Relaxed structures: P3121 Se(10-10) on F-43m InP(111)B

6 cells of Se(10-10) on 8 of InP(111)B, with [1-210] along [10-1]; the film is strained by −3.5% and −4.5% in the plane and +5.5% along its normal. The learned potential PET-MAD placed the film on the substrate, for up to three pairs of terminations. DFT then relaxed up to 6 Å on each side of the interface, with the rest of the substrate held and the rest of the film rigid, and the same atoms of each slab alone.

The strained slab of P3121 Se(10-10) alone (Se108), relaxed in r2SCAN+rVV10:
108
Lattice="8.3241 0 0 0 14.4177 0 0 0 35.84" pbc="T T F"
Se 0.22 1.758 7.057
Se 4.382 1.758 7.058
Se 0.222 6.564 7.058
Se 4.383 6.565 7.059
Se 0.221 11.37 7.058
Se 4.383 11.37 7.059
Se 2.922 0.118 7.928
Se 7.084 0.118 7.928
Se 2.923 4.924 7.928
Se 7.085 4.924 7.928
Se 2.922 9.73 7.928
Se 7.085 9.73 7.928
Se 0.233 3.294 8.838
Se 4.395 3.295 8.839
Se 0.233 8.101 8.839
Se 4.395 8.101 8.84
Se 0.232 12.907 8.839
Se 4.394 12.907 8.84
Se 2.326 1.528 11.104
Se 6.489 1.528 11.104
Se 2.326 6.334 11.104
Se 6.488 6.334 11.104
Se 2.326 11.14 11.104
Se 6.488 11.14 11.104
Se 0.852 4.703 12.009
Se 5.014 4.703 12.009
Se 0.852 9.509 12.009
Se 5.014 9.509 12.009
Se 0.852 14.315 12.009
Se 5.014 14.315 12.009
Se 2.346 3.073 12.897
Se 6.508 3.073 12.897
Se 2.346 7.879 12.897
Se 6.508 7.879 12.897
Se 2.346 12.685 12.897
Se 6.508 12.685 12.897
Se 0.261 1.493 15.065
Se 4.423 1.493 15.065
Se 0.261 6.299 15.065
Se 4.423 6.299 15.065
Se 0.261 11.105 15.065
Se 4.423 11.105 15.065
Se 2.925 4.688 15.956
Se 7.088 4.688 15.956
Se 2.925 9.494 15.956
Se 7.088 9.494 15.956
Se 2.925 14.3 15.956
Se 7.088 14.3 15.956
Se 0.265 3.073 16.837
Se 4.427 3.073 16.837
Se 0.265 7.879 16.837
Se 4.427 7.879 16.837
Se 0.265 12.685 16.837
Se 4.427 12.685 16.837
Se 2.342 1.493 19.005
Se 6.504 1.493 19.005
Se 2.342 6.299 19.005
Se 6.504 6.299 19.005
Se 2.342 11.105 19.005
Se 6.504 11.105 19.005
Se 0.844 4.688 19.896
Se 5.006 4.688 19.896
Se 0.844 9.494 19.896
Se 5.006 9.494 19.896
Se 0.844 14.3 19.896
Se 5.006 14.3 19.896
Se 2.346 3.073 20.777
Se 6.508 3.073 20.777
Se 2.346 7.879 20.777
Se 6.508 7.879 20.777
Se 2.346 12.685 20.777
Se 6.508 12.685 20.777
Se 0.261 1.493 22.945
Se 4.423 1.493 22.945
Se 0.261 6.299 22.945
Se 4.423 6.299 22.945
Se 0.261 11.105 22.945
Se 4.423 11.105 22.945
Se 2.925 4.688 23.836
Se 7.088 4.688 23.836
Se 2.925 9.494 23.836
Se 7.088 9.494 23.836
Se 2.925 14.3 23.836
Se 7.088 14.3 23.836
Se 0.229 3.055 24.719
Se 4.391 3.055 24.719
Se 0.229 7.861 24.719
Se 4.391 7.861 24.719
Se 0.229 12.666 24.719
Se 4.391 12.666 24.719
Se 2.285 1.272 27.017
Se 6.447 1.272 27.017
Se 2.285 6.078 27.017
Se 6.447 6.078 27.017
Se 2.285 10.884 27.017
Se 6.447 10.884 27.017
Se 0.825 4.473 27.957
Se 4.987 4.473 27.957
Se 0.825 9.278 27.957
Se 4.987 9.278 27.957
Se 0.825 14.084 27.957
Se 4.987 14.084 27.957
Se 2.284 2.833 28.787
Se 6.446 2.833 28.787
Se 2.284 7.639 28.787
Se 6.446 7.639 28.787
Se 2.284 12.445 28.787
Se 6.446 12.445 28.787

The interface (In56P56Se108), relaxed in r2SCAN+rVV10:
220
Lattice="8.3241 0 0 0 14.4177 0 0 0 60.48" pbc="T T F"
P 6.245 6.01 6.863
P 2.083 13.219 6.863
In 6.247 3.839 8.432
In 4.372 7.098 8.438
In 8.122 7.091 8.439
In 2.085 11.048 8.432
In 0.21 14.307 8.438
In 3.959 14.3 8.439
P 6.247 1.202 9.021
P 2.085 8.411 9.021
In 2.088 3.614 9.322
In 6.25 10.823 9.322
P 2.087 1.191 9.612
P 4.189 4.822 9.613
P 8.31 4.817 9.612
P 6.249 8.4 9.612
P 0.026 12.03 9.613
P 4.149 12.025 9.612
In 6.242 1.203 11.801
In 2.08 8.412 11.801
In 2.081 1.203 12.138
In 0.002 4.806 12.137
In 4.161 4.806 12.138
In 6.243 8.412 12.138
In 4.164 12.015 12.137
In 8.323 12.015 12.138
P 0 2.403 12.898
P 4.162 2.403 12.898
P 2.081 6.007 12.898
P 6.243 6.007 12.898
P 0 9.612 12.898
P 4.162 9.612 12.898
P 2.081 13.216 12.898
P 6.243 13.216 12.898
In 0 2.403 15.446
In 4.162 2.403 15.446
In 2.081 6.007 15.446
In 6.243 6.007 15.446
In 0 9.612 15.446
In 4.162 9.612 15.446
In 2.081 13.216 15.446
In 6.243 13.216 15.446
P 0 0 16.296
P 4.162 0 16.296
P 2.081 3.604 16.296
P 6.243 3.604 16.296
P 0 7.209 16.296
P 4.162 7.209 16.296
P 2.081 10.813 16.296
P 6.243 10.813 16.296
In 0 0 18.845
In 4.162 0 18.845
In 2.081 3.604 18.845
In 6.243 3.604 18.845
In 0 7.209 18.845
In 4.162 7.209 18.845
In 2.081 10.813 18.845
In 6.243 10.813 18.845
P 2.081 1.202 19.694
P 6.243 1.202 19.694
P 0 4.806 19.694
P 4.162 4.806 19.694
P 2.081 8.41 19.694
P 6.243 8.41 19.694
P 0 12.015 19.694
P 4.162 12.015 19.694
In 2.081 1.202 22.243
In 6.243 1.202 22.243
In 0 4.806 22.243
In 4.162 4.806 22.243
In 2.081 8.41 22.243
In 6.243 8.41 22.243
In 0 12.015 22.243
In 4.162 12.015 22.243
P 0 2.403 23.093
P 4.162 2.403 23.093
P 2.081 6.007 23.093
P 6.243 6.007 23.093
P 0 9.612 23.093
P 4.162 9.612 23.093
P 2.081 13.216 23.093
P 6.243 13.216 23.093
In 4.196 2.428 25.64
In 6.217 5.978 25.6
In 2.056 6.061 25.621
In 4.199 9.678 25.62
In 8.275 2.399 25.652
In 8.268 9.636 25.674
In 6.297 13.173 25.669
In 2.082 13.262 25.654
P 2.061 3.63 26.438
P 4.155 7.243 26.366
P 8.267 7.202 26.42
P 2.068 10.838 26.41
P 4.226 0 26.489
P 0.019 0.016 26.586
P 6.247 3.641 26.578
P 6.231 10.83 26.695
In 2.564 3.341 28.882
In 4.054 7.228 28.889
In 2.213 10.649 28.942
In 4.483 0.534 28.961
In 8.239 6.94 28.958
In 6.944 4.134 29.084
In 0.407 0.05 29.152
In 5.19 10.763 29.194
P 4.407 4.843 29.719
P 1.938 8.258 29.796
P 6.183 8.378 29.76
P 6.652 1.523 29.883
P 0.303 11.992 30.028
P 2.401 1.232 30.197
Se 3.347 5.194 31.737
Se 5.819 2.636 31.788
Se 6.07 7.557 31.894
Se 1.476 12.61 31.889
Se 5.819 12.12 32.072
Se 1.51 7.498 32.261
Se 1.269 2.943 32.51
Se 4.37 13.885 32.624
Se 4.364 8.917 32.866
Se 0.039 9.279 32.907
Se 8.044 14.086 32.967
Se 8.042 4.566 33.31
Se 4.709 4.688 33.548
Se 5.756 1.133 33.656
Se 1.566 10.863 33.672
Se 5.592 10.617 33.935
Se 1.228 1.145 34.016
Se 1.228 6.059 34.314
Se 3.491 2.872 35.999
Se 7.607 2.885 36.02
Se 3.557 7.643 35.976
Se 7.589 7.675 36.004
Se 7.628 12.464 36.013
Se 3.49 12.512 36.069
Se 2.053 9.296 36.793
Se 6.135 4.516 36.937
Se 6.152 14.118 36.895
Se 2.029 4.463 37.013
Se 6.113 9.302 36.972
Se 1.986 14.103 36.989
Se 3.483 1.317 37.809
Se 7.645 1.317 37.809
Se 3.483 6.123 37.809
Se 7.645 6.123 37.809
Se 3.483 10.929 37.809
Se 7.645 10.929 37.809
Se 1.399 2.897 39.978
Se 5.561 2.897 39.978
Se 1.399 7.703 39.978
Se 5.561 7.703 39.978
Se 1.399 12.508 39.978
Se 5.561 12.508 39.978
Se 4.063 4.508 40.869
Se 8.225 4.508 40.869
Se 4.063 9.314 40.869
Se 8.225 9.314 40.869
Se 4.063 14.12 40.869
Se 8.225 14.12 40.869
Se 1.402 1.317 41.749
Se 5.564 1.317 41.749
Se 1.402 6.123 41.749
Se 5.564 6.123 41.749
Se 1.402 10.929 41.749
Se 5.564 10.929 41.749
Se 3.48 2.897 43.917
Se 7.642 2.897 43.917
Se 3.48 7.703 43.917
Se 7.642 7.703 43.917
Se 3.48 12.508 43.917
Se 7.642 12.508 43.917
Se 1.982 4.508 44.808
Se 6.144 4.508 44.808
Se 1.982 9.314 44.808
Se 6.144 9.314 44.808
Se 1.982 14.12 44.808
Se 6.144 14.12 44.808
Se 3.483 1.317 45.689
Se 7.645 1.317 45.689
Se 3.483 6.123 45.689
Se 7.645 6.123 45.689
Se 3.483 10.929 45.689
Se 7.645 10.929 45.689
Se 1.399 2.897 47.857
Se 5.561 2.897 47.857
Se 1.399 7.703 47.857
Se 5.561 7.703 47.857
Se 1.399 12.508 47.857
Se 5.561 12.508 47.857
Se 4.063 4.508 48.748
Se 8.225 4.508 48.748
Se 4.063 9.314 48.748
Se 8.225 9.314 48.748
Se 4.063 14.12 48.748
Se 8.225 14.12 48.748
Se 1.366 1.335 49.631
Se 5.528 1.335 49.631
Se 1.366 6.141 49.631
Se 5.528 6.141 49.631
Se 1.366 10.947 49.631
Se 5.528 10.947 49.631
Se 3.422 3.118 51.929
Se 7.584 3.118 51.929
Se 3.422 7.924 51.929
Se 7.584 7.924 51.929
Se 3.422 12.73 51.929
Se 7.584 12.73 51.929
Se 1.962 4.723 52.869
Se 6.125 4.723 52.869
Se 1.962 9.53 52.869
Se 6.125 9.53 52.869
Se 1.962 14.335 52.869
Se 6.125 14.335 52.869
Se 3.422 1.557 53.699
Se 7.584 1.557 53.699
Se 3.422 6.363 53.699
Se 7.584 6.363 53.699
Se 3.422 11.169 53.699
Se 7.584 11.169 53.699
